Relaxed structures: P4/nmm LaOF(101) on I-42d AgAlSe2(101)

4 cells of LaOF(101) on 3 of AgAlSe2(101), with [10-1] along [11-1]; the film is strained by +1.4% and −4.5% in the plane and +1.8% along its normal. The learned potential PET-MAD placed the film on the substrate, for up to three pairs of terminations. DFT then relaxed up to 6 Å on each side of the interface, with the rest of the substrate held and the rest of the film rigid, and the same atoms of each slab alone.

The interface (24 Ag, 24 Al, 48 F, 48 La, 48 O and 48 Se atoms), relaxed in r2SCAN+rVV10:
240
Lattice="-2.9881 6.2045 0 -14.9403 -6.2045 0 0 0 53.76" pbc="T T F"
Se -11.072 -3.287 6.844
Se -8.084 2.917 6.844
Se -2.108 2.917 6.844
Ag -15.182 -4.767 7.44
Ag -12.193 1.438 7.44
Ag -6.217 1.438 7.44
Ag -15.274 -2.007 8.217
Ag -9.298 -2.007 8.217
Ag -6.31 4.197 8.217
Se -16.297 0.427 8.705
Se -10.321 0.427 8.705
Se -4.345 0.427 8.705
Al -11.871 -3.825 8.988
Al -8.883 2.38 8.988
Al -2.907 2.38 8.988
Se -13.204 -1.959 9.767
Se -7.228 -1.959 9.767
Se -4.24 4.245 9.767
Al -11.952 -0.018 10.412
Al -5.976 -0.018 10.412
Al -2.987 6.187 10.412
Se -13.454 1.778 10.867
Se -7.478 1.777 10.867
Se -1.502 1.778 10.867
Ag -14.94 -2.43 11.712
Ag -8.964 -2.43 11.712
Ag -5.976 3.775 11.712
Se -16.652 -0.519 12.367
Se -10.676 -0.519 12.367
Se -4.7 -0.519 12.367
Ag -11.952 -4.812 13.022
Ag -8.964 1.392 13.022
Ag -2.988 1.392 13.022
Se -13.446 -2.797 13.867
Se -7.47 -2.797 13.867
Se -4.482 3.408 13.867
Al -11.952 -0.991 14.331
Al -5.976 -0.991 14.331
Al -2.988 5.214 14.331
Se -13.228 0.92 14.986
Se -7.252 0.92 14.986
Se -1.276 0.92 14.986
Al -14.94 -3.373 15.64
Al -8.964 -3.373 15.64
Al -5.976 2.831 15.64
Se -16.434 -1.567 16.104
Se -10.458 -1.567 16.104
Se -4.482 -1.567 16.104
Ag -14.94 0.448 16.95
Ag -8.964 0.448 16.95
Ag -2.988 0.448 16.95
Se -13.664 -3.845 17.604
Se -10.676 2.359 17.604
Se -4.7 2.359 17.604
Ag -11.952 -1.934 18.259
Ag -5.976 -1.934 18.259
Ag -2.988 4.27 18.259
Se -13.446 0.081 19.105
Se -7.47 0.082 19.105
Se -1.494 0.081 19.105
Al -14.94 -4.317 19.569
Al -11.952 1.887 19.569
Al -5.976 1.887 19.569
Se -16.216 -2.406 20.223
Se -10.24 -2.406 20.223
Se -7.252 3.798 20.223
Al -14.94 -0.495 20.878
Al -8.964 -0.495 20.878
Al -2.988 -0.495 20.878
Se -13.446 -4.894 21.342
Se -10.458 1.311 21.342
Se -4.482 1.311 21.342
Ag -8.973 3.34 22.203
Ag -11.932 -2.858 22.283
Ag -2.926 3.234 22.274
Se -13.649 -0.871 22.847
Se -4.661 5.203 22.78
Se -7.744 -1.035 22.857
Ag -14.761 -5.492 23.496
Ag -5.829 0.64 23.533
Ag -11.702 0.85 23.702
Se -16.154 -3.301 24.198
Se -7.296 2.764 24.17
Se -10.459 -3.4 24.43
Al -5.945 4.668 24.706
Al -15.031 -1.196 24.776
Al -8.916 -1.627 24.885
Al -3.245 2.394 25.147
Se -4.2 0.308 25.579
Se -16.425 0.48 25.683
Se -10.135 0.249 25.764
Al -8.784 2.204 25.935
Al -12.164 -3.718 26.121
Se -7.14 -2.144 26.378
Se -4.357 4.033 26.356
Se -13.608 -1.847 26.512
F -7.943 2.014 27.473
O -11.704 -3.764 27.774
O -1.547 1.266 28.305
F -16.196 -1.166 28.56
O -5.241 -0.281 28.562
F -12.35 0.372 28.627
O -9.107 -1.813 28.659
La -15.172 -3.303 29.02
La -3.787 1.357 29.044
La -11.235 -1.754 29.069
La -7.478 -0.272 29.056
La -14.711 0.675 29.322
F -4.888 3.451 29.269
La -3.598 5.53 29.302
La -11.226 2.389 29.356
La -7.304 3.979 29.381
O -14.028 -5.069 29.939
O -6.601 -2.236 30.01
F -9.861 0.394 30.014
F -13.674 -1.567 30.061
O -2.881 -0.464 30.094
F -6.587 1.697 30.138
F -2.39 3.247 30.134
O -10.455 -3.693 30.168
F -11.424 -1.549 31.645
F -15.185 -3.176 31.703
F -7.712 -0.13 31.697
O -14.773 0.65 31.697
F -4.031 1.519 31.66
O -11.078 2.289 31.733
O -7.301 3.879 31.73
O -3.525 5.42 31.667
La -14.038 -5.317 32.41
La -6.6 -2.232 32.44
La -2.85 -0.647 32.45
La -10.348 -3.779 32.481
La -13.864 -1.246 32.708
La -10.127 0.339 32.681
La -6.402 1.882 32.685
La -2.666 3.435 32.689
F -12.763 -3.4 33.442
F -9.027 -1.848 33.442
O -16.148 -1.068 33.425
F -5.292 -0.297 33.442
O -12.413 0.483 33.425
F -1.557 1.254 33.442
O -8.678 2.034 33.425
O -4.943 3.585 33.425
F -14.211 -5.194 35.083
F -10.476 -3.643 35.083
F -6.741 -2.092 35.083
O -13.812 -1.319 35.096
F -3.006 -0.541 35.083
O -10.077 0.232 35.096
O -6.342 1.783 35.096
O -2.607 3.334 35.096
La -16.083 -1.167 35.824
La -12.348 0.384 35.824
La -8.613 1.935 35.824
La -4.878 3.486 35.824
La -12.893 -3.262 36.084
La -9.158 -1.711 36.084
La -5.423 -0.16 36.084
La -1.688 1.391 36.084
O -15.165 -3.109 36.811
O -11.43 -1.558 36.811
O -7.695 -0.007 36.811
F -14.768 0.764 36.828
O -3.96 1.544 36.811
F -11.033 2.315 36.828
F -7.298 3.866 36.828
F -3.563 5.418 36.828
O -12.829 -3.36 38.482
O -9.094 -1.809 38.482
F -16.216 -1.03 38.468
O -5.359 -0.258 38.482
F -12.481 0.521 38.468
O -1.624 1.293 38.482
F -8.746 2.072 38.468
F -5.011 3.623 38.468
La -15.1 -3.208 39.21
La -11.365 -1.657 39.21
La -7.63 -0.106 39.21
La -3.895 1.445 39.21
La -14.899 0.901 39.47
La -11.163 2.452 39.47
La -7.428 4.003 39.47
La -3.693 5.555 39.47
O -14.182 -5.15 40.197
O -10.447 -3.599 40.197
O -6.712 -2.048 40.197
F -13.785 -1.277 40.214
O -2.977 -0.497 40.197
F -10.05 0.274 40.214
F -6.315 1.825 40.214
F -2.58 3.377 40.214
F -15.233 -3.071 41.854
F -11.498 -1.52 41.854
F -7.763 0.031 41.854
O -14.834 0.803 41.868
F -4.028 1.582 41.854
O -11.099 2.355 41.868
O -7.364 3.906 41.868
O -3.629 5.457 41.868
La -14.125 -5.256 42.6
La -10.39 -3.705 42.6
La -6.655 -2.154 42.6
La -2.92 -0.603 42.6
La -13.929 -1.14 42.859
La -10.194 0.411 42.859
La -6.458 1.962 42.859
La -2.723 3.513 42.859
F -12.815 -3.313 43.63
F -9.08 -1.762 43.63
O -16.2 -0.998 43.593
F -5.345 -0.211 43.63
O -12.464 0.553 43.593
F -1.61 1.34 43.63
O -8.729 2.105 43.593
O -4.994 3.656 43.593
F -14.287 -5.114 45.185
F -10.552 -3.563 45.185
F -6.817 -2.012 45.185
O -13.892 -1.246 45.229
F -3.082 -0.461 45.185
O -10.157 0.305 45.229
O -6.422 1.856 45.229
O -2.687 3.408 45.229
La -16.157 -1.1 45.979
La -12.422 0.451 45.979
La -8.687 2.002 45.979
La -4.952 3.553 45.979
La -13.006 -3.159 46.23
La -9.271 -1.608 46.23
La -5.536 -0.057 46.23
La -1.801 1.494 46.23
O -15.278 -3.062 46.928
O -11.543 -1.511 46.928
O -7.808 0.04 46.928
F -14.891 0.881 46.926
O -4.073 1.591 46.928
F -11.156 2.432 46.926
F -7.421 3.984 46.926
F -3.686 5.535 46.926

The strained slab of P4/nmm LaOF(101) alone (48 F, 48 La and 48 O atoms), relaxed in r2SCAN+rVV10:
144
Lattice="-2.9881 6.2045 0 -14.9403 -6.2045 0 0 0 32" pbc="T T F"
O -12.714 -3.397 6.745
O -8.978 -1.846 6.744
F -16.081 -1.154 6.725
O -5.243 -0.295 6.744
F -12.345 0.397 6.724
O -1.508 1.256 6.745
F -8.61 1.949 6.725
F -4.876 3.5 6.724
La -14.979 -3.305 7.435
La -11.244 -1.754 7.434
La -7.509 -0.203 7.435
La -3.774 1.349 7.435
La -14.821 0.831 7.673
La -11.085 2.382 7.673
La -7.35 3.933 7.673
La -3.616 5.485 7.673
O -14.095 -5.227 8.414
O -10.36 -3.676 8.414
O -6.624 -2.124 8.414
O -2.89 -0.573 8.414
F -13.702 -1.353 8.464
F -9.967 0.198 8.464
F -6.23 1.749 8.464
F -2.497 3.3 8.464
F -15.171 -3.157 10.017
F -11.435 -1.606 10.017
F -7.7 -0.055 10.017
F -3.966 1.496 10.018
O -14.777 0.731 10.057
O -11.042 2.282 10.057
O -7.306 3.833 10.057
O -3.572 5.385 10.057
La -14.062 -5.327 10.797
La -10.327 -3.776 10.797
La -6.592 -2.225 10.797
La -2.857 -0.674 10.797
La -13.864 -1.22 11.047
La -10.129 0.331 11.047
La -6.394 1.882 11.047
La -2.659 3.434 11.047
F -12.758 -3.4 11.797
F -9.023 -1.849 11.797
O -16.143 -1.069 11.78
F -5.287 -0.298 11.797
O -12.408 0.483 11.78
F -1.552 1.254 11.797
O -8.673 2.034 11.78
O -4.938 3.585 11.78
F -14.206 -5.194 13.438
F -10.471 -3.643 13.438
F -6.736 -2.092 13.438
F -3.001 -0.541 13.438
O -13.807 -1.319 13.451
O -10.072 0.232 13.451
O -6.337 1.783 13.451
O -2.602 3.334 13.451
La -16.078 -1.167 14.179
La -12.343 0.384 14.179
La -8.608 1.935 14.179
La -4.873 3.486 14.179
La -12.888 -3.263 14.439
La -9.153 -1.712 14.439
La -5.418 -0.16 14.439
La -1.683 1.391 14.439
O -15.16 -3.109 15.166
O -11.425 -1.558 15.166
O -7.69 -0.007 15.166
F -14.763 0.764 15.183
O -3.955 1.544 15.166
F -11.028 2.315 15.183
F -7.293 3.866 15.183
F -3.557 5.417 15.183
O -12.824 -3.36 16.837
O -9.089 -1.809 16.837
F -16.211 -1.031 16.824
O -5.354 -0.258 16.837
F -12.476 0.52 16.824
O -1.619 1.293 16.837
F -8.741 2.071 16.824
F -5.006 3.623 16.824
La -15.095 -3.208 17.565
La -11.36 -1.657 17.565
La -7.625 -0.106 17.565
La -3.89 1.445 17.565
La -14.893 0.901 17.825
La -11.158 2.452 17.825
La -7.423 4.003 17.825
La -3.688 5.554 17.825
O -14.178 -5.15 18.552
O -10.442 -3.599 18.552
O -6.707 -2.048 18.552
F -13.78 -1.277 18.569
O -2.972 -0.497 18.552
F -10.045 0.274 18.569
F -6.31 1.825 18.569
F -2.575 3.376 18.569
F -15.228 -3.072 20.209
F -11.493 -1.52 20.209
F -7.758 0.031 20.209
O -14.829 0.803 20.223
F -4.023 1.582 20.209
O -11.094 2.355 20.223
O -7.359 3.906 20.223
O -3.624 5.457 20.223
La -14.12 -5.256 20.955
La -10.385 -3.705 20.955
La -6.65 -2.154 20.955
La -2.915 -0.603 20.955
La -13.924 -1.141 21.214
La -10.189 0.411 21.214
La -6.453 1.962 21.214
La -2.718 3.513 21.214
O -16.195 -0.998 21.948
O -12.46 0.553 21.948
O -8.724 2.104 21.948
O -4.989 3.655 21.948
F -12.81 -3.313 21.985
F -9.075 -1.762 21.985
F -5.34 -0.211 21.985
F -1.605 1.34 21.985
F -14.282 -5.114 23.54
F -10.547 -3.563 23.54
F -6.812 -2.012 23.54
F -3.077 -0.461 23.54
O -13.887 -1.246 23.584
O -10.152 0.305 23.584
O -6.417 1.856 23.584
O -2.682 3.407 23.584
La -16.152 -1.1 24.334
La -12.417 0.451 24.334
La -8.682 2.002 24.334
La -4.947 3.553 24.334
La -13.001 -3.16 24.585
La -9.266 -1.608 24.585
La -5.531 -0.057 24.585
La -1.796 1.494 24.585
O -15.273 -3.062 25.283
O -11.538 -1.511 25.283
O -7.803 0.04 25.283
F -14.886 0.881 25.282
O -4.068 1.591 25.283
F -11.151 2.432 25.282
F -7.416 3.983 25.282
F -3.681 5.535 25.282

The interface (24 Ag, 24 Al, 48 F, 48 La, 48 O and 48 Se atoms), relaxed in r2SCAN+rVV10:
240
Lattice="-2.9881 6.2045 0 -14.9403 -6.2045 0 0 0 53.76" pbc="T T F"
Se -16.347 0.529 6.686
Se -10.371 0.529 6.686
Se -4.395 0.529 6.686
Se -13.283 -1.838 7.51
Se -7.307 -1.838 7.51
Se -4.319 4.367 7.51
Al -12.325 -3.951 7.795
Al -9.337 2.254 7.795
Al -3.361 2.254 7.795
Al -11.924 -0.061 8.346
Al -5.948 -0.061 8.346
Al -2.96 6.144 8.346
Se -13.302 1.885 8.933
Se -7.326 1.885 8.933
Se -1.349 1.885 8.933
Ag -14.767 -2.226 9.639
Ag -8.791 -2.226 9.639
Ag -5.803 3.979 9.639
Se -16.661 -0.514 10.366
Se -10.685 -0.514 10.366
Se -4.709 -0.514 10.366
Ag -11.941 -4.8 10.953
Ag -8.952 1.404 10.953
Ag -2.976 1.404 10.953
Se -13.446 -2.797 11.856
Se -7.47 -2.797 11.856
Se -4.482 3.408 11.856
Al -11.952 -0.991 12.32
Al -5.976 -0.991 12.32
Al -2.988 5.214 12.32
Se -13.228 0.92 12.974
Se -7.252 0.92 12.974
Se -1.276 0.92 12.974
Al -14.94 -3.373 13.629
Al -8.964 -3.373 13.629
Al -5.976 2.831 13.629
Se -16.434 -1.567 14.093
Se -10.458 -1.567 14.093
Se -4.482 -1.567 14.093
Ag -14.94 0.448 14.938
Ag -8.964 0.448 14.938
Ag -2.988 0.448 14.938
Se -13.664 -3.845 15.593
Se -10.676 2.359 15.593
Se -4.7 2.359 15.593
Ag -11.952 -1.934 16.248
Ag -5.976 -1.934 16.248
Ag -2.988 4.27 16.248
Se -13.446 0.081 17.093
Se -7.47 0.082 17.093
Se -1.494 0.081 17.093
Al -14.94 -4.317 17.557
Al -11.952 1.887 17.557
Al -5.976 1.887 17.557
Se -16.216 -2.406 18.212
Se -10.24 -2.406 18.212
Se -7.252 3.798 18.212
Al -14.94 -0.495 18.866
Al -8.964 -0.495 18.866
Al -2.988 -0.495 18.866
Se -13.446 -4.894 19.33
Se -10.458 1.311 19.33
Se -4.482 1.311 19.33
Ag -11.952 -2.878 20.176
Ag -8.964 3.326 20.176
Ag -2.988 3.326 20.176
Se -13.664 -0.967 20.831
Se -7.688 -0.967 20.831
Se -4.7 5.237 20.831
Ag -14.906 -5.31 21.501
Ag -5.954 0.895 21.488
Ag -11.971 0.968 21.516
Se -7.426 2.951 22.247
Se -1.455 2.928 22.303
Se -10.506 -3.221 22.387
Al -14.916 -1.49 22.809
Al -8.987 -1.421 22.794
Al -5.938 4.715 22.8
Se -16.166 0.461 23.449
Se -4.195 0.464 23.373
Se -10.219 0.529 23.462
Al -8.854 2.449 24.081
Al -2.906 2.358 24.13
Al -11.921 -3.85 24.24
Se -7.364 -1.892 24.505
Se -4.343 4.253 24.516
Se -13.461 -2.009 24.655
Ag -6.226 0.503 24.916
Ag -15.183 -5.681 25.028
Ag -12.192 0.311 25.12
Ag -9.013 -3.115 25.902
Se -7.911 1.975 26.128
Se -2.138 1.69 26.23
Se -11.04 -4.489 26.326
Ag -15.309 -2.573 26.322
Ag -5.443 2.864 26.352
O -16.001 -2.131 28.422
F -8.851 -3.034 28.481
O -12.295 -0.662 28.501
O -4.895 2.496 28.471
F -5.257 -1.466 28.581
F -12.855 -4.637 28.735
F -1.489 0.006 28.714
O -8.633 0.874 28.789
La -14.537 -0.504 29.19
La -3.371 4.112 29.181
La -10.861 0.978 29.279
La -7.196 2.568 29.28
La -11.459 -2.636 29.435
La -15.169 -4.184 29.493
La -7.689 -1.071 29.512
La -3.967 0.479 29.454
O -13.729 -2.433 30.204
O -10.002 -0.999 30.227
O -6.193 0.665 30.222
F -13.28 1.417 30.233
O -2.516 2.232 30.181
F -17.065 -0.223 30.284
F -9.586 2.968 30.307
F -5.87 4.481 30.263
O -15.144 -4.274 31.843
F -14.776 -0.382 31.808
O -3.909 0.388 31.838
F -11.053 1.136 31.826
F -7.326 2.697 31.85
F -3.598 4.243 31.818
O -11.424 -2.743 31.854
O -7.666 -1.153 31.873
La -13.674 -2.565 32.587
La -9.953 -1.035 32.592
La -6.199 0.535 32.598
La -2.478 2.085 32.591
La -17.214 -0.023 32.843
La -13.489 1.534 32.847
La -6.005 4.637 32.842
La -9.745 3.084 32.858
O -12.774 -4.519 33.578
O -9.039 -2.968 33.578
F -16.111 -2.197 33.595
O -5.303 -1.417 33.578
F -12.376 -0.645 33.595
O -1.568 0.135 33.578
F -8.641 0.906 33.595
F -4.906 2.457 33.595
F -13.824 -2.44 35.235
F -10.089 -0.889 35.235
O -17.16 -0.116 35.249
F -6.354 0.662 35.235
O -13.425 1.435 35.249
F -2.619 2.213 35.235
O -9.69 2.986 35.249
O -5.955 4.537 35.249
La -12.708 -4.617 35.976
La -8.973 -3.066 35.976
La -5.238 -1.515 35.976
La -1.503 0.036 35.976
La -16.242 -2.059 36.237
La -12.507 -0.508 36.237
La -8.772 1.043 36.237
La -5.037 2.594 36.237
F -15.128 -4.237 36.981
F -11.393 -2.686 36.981
F -7.658 -1.135 36.981
O -14.779 -0.355 36.964
F -3.923 0.416 36.981
O -11.044 1.196 36.964
O -7.309 2.747 36.964
O -3.574 4.298 36.964
F -12.841 -4.481 38.621
F -9.106 -2.93 38.621
O -16.178 -2.157 38.635
F -5.371 -1.379 38.621
O -12.443 -0.606 38.635
F -1.636 0.172 38.621
O -8.707 0.945 38.635
O -4.972 2.496 38.635
La -14.713 -0.454 39.362
La -10.978 1.097 39.362
La -7.243 2.648 39.362
La -3.508 4.2 39.362
La -15.259 -4.1 39.623
La -11.524 -2.549 39.623
La -7.789 -0.998 39.623
La -4.054 0.553 39.623
O -13.796 -2.396 40.349
O -10.061 -0.845 40.349
O -6.326 0.706 40.349
O -2.591 2.257 40.349
F -17.133 -0.074 40.367
F -13.398 1.477 40.367
F -9.663 3.028 40.367
F -5.928 4.58 40.367
O -15.195 -4.198 42.02
O -11.46 -2.647 42.02
O -7.725 -1.096 42.02
F -14.847 -0.317 42.007
O -3.99 0.455 42.02
F -11.111 1.234 42.007
F -7.376 2.785 42.007
F -3.641 4.336 42.007
La -13.739 -2.502 42.752
La -10.004 -0.951 42.752
La -6.269 0.6 42.752
La -2.534 2.151 42.752
La -17.277 0.063 43.011
La -13.542 1.614 43.011
La -9.807 3.165 43.011
La -6.072 4.716 43.011
O -12.825 -4.448 43.745
O -9.09 -2.897 43.745
O -5.355 -1.346 43.745
O -1.62 0.205 43.745
F -16.163 -2.11 43.783
F -12.428 -0.559 43.783
F -8.693 0.992 43.783
F -4.958 2.543 43.783
F -13.901 -2.36 45.338
F -10.166 -0.809 45.338
F -6.431 0.742 45.338
F -2.696 2.293 45.338
O -17.241 -0.043 45.382
O -13.505 1.508 45.382
O -9.77 3.059 45.382
O -6.035 4.61 45.382
La -12.783 -4.55 46.132
La -9.048 -2.999 46.132
La -5.312 -1.448 46.132
La -1.577 0.103 46.132
La -16.355 -1.956 46.383
La -12.62 -0.405 46.383
La -8.885 1.146 46.383
La -5.15 2.697 46.383
F -15.252 -4.12 47.079
F -11.517 -2.569 47.079
F -7.782 -1.018 47.079
O -14.892 -0.308 47.08
F -4.047 0.533 47.079
O -11.157 1.243 47.08
O -7.422 2.794 47.08
O -3.687 4.345 47.08
